Tetragonal V6ZnHgN from first principles

This crystal was built from Ni6Zn2N (P4/mmm; itself a constructed crystal) by replacing Ni by V, then replacing 50% of the Zn by Hg in an ordered pattern.

Method
VASP relaxed the cell in r2SCAN, with PBE PAW potentials (N, V_sv, Zn, Hg), a 520 eV cutoff, Gaussian smearing of 0.1 eV. That geometry also served for SG4 (VASP). A copy was also relaxed with PBEsol (Quantum ESPRESSO) and the machine-learned potential SevenNet-0.

Computing times, on virtual CPUs of a shared Intel Xeon server
Method | k-points | One run
r2SCAN (VASP) | 6×6×6 | not given
r2SCAN (GPAW) | 6×6×6 | 59 min on 8 CPUs
PBEsol (Quantum ESPRESSO) | 6×6×6 | not given
SG4 (VASP) | 6×6×6 | not given
SevenNet-0 | n/a | under 1 s on 1 CPU
PBEsol+DMFT (w2dynamics) | 6×6×6 | not given
One run is the wall time to compute the 18-atom cell from scratch, at fixed geometry with those k-points, plus any analysis of its bands, orbitals and charges, which differs between methods. DMFT's k-points and times are for primitive cells, which can have fewer atoms, and one run covers its bands and all the iterations of its loop.

SG4 is a GGA for solids, built on the semiclassical atom's expansion to fourth order. The density of states is a broadened average over interpolated bands, and can be 20% or more from the value at the Fermi level itself.

Structure
The crystal is tetragonal, I4/mmm (No. 139), with a = 5.748 Å, c = 14.175 Å. Its sites are N 4c (0, 1/2, 0); V 8f (1/4, 1/4, 1/4), 8h (0.262, 0.262, 0), 8g (0, 1/2, 0.1410); Hg 4e (0, 0, 0.1220); Zn 4e (0, 0, 0.3708).

Properties
Formation energy (eV/atom): r2SCAN gives −0.277, PBEsol gives −0.306, SevenNet-0 gives −0.213
Volume per atom (Å³): r2SCAN gives 13.01, PBEsol gives 12.67, SevenNet-0 gives 13.39
Bulk modulus (GPa): SevenNet-0 gives 165
Density of states within 0.4 eV of E_F (states/eV per atom): r2SCAN gives 0.87, PBEsol gives 0.92, SG4 gives 0.96

It has no band gap in r2SCAN, and the states at the Fermi level are mainly V d. Dynamical mean-field theory (PBEsol+DMFT in w2dynamics; U = 5.8 eV and J = 0.64 eV on V d; a static U of 6 eV on N p) describes the paramagnet at 600 K. Such results depend on U and J, and some true Mott insulators stay metals. The paramagnet is a Fermi liquid. It has a mass enhancement of 1.5 and no large unscreened d moment.

Stability
At 0 K, SevenNet-0 finds it unstable, with imaginary vibration at the zone centre (down to 63i cm⁻¹). Its r2SCAN energy of mixing from V6Zn2N and V6Hg2N in the P4/mmm structure is +5 meV/atom.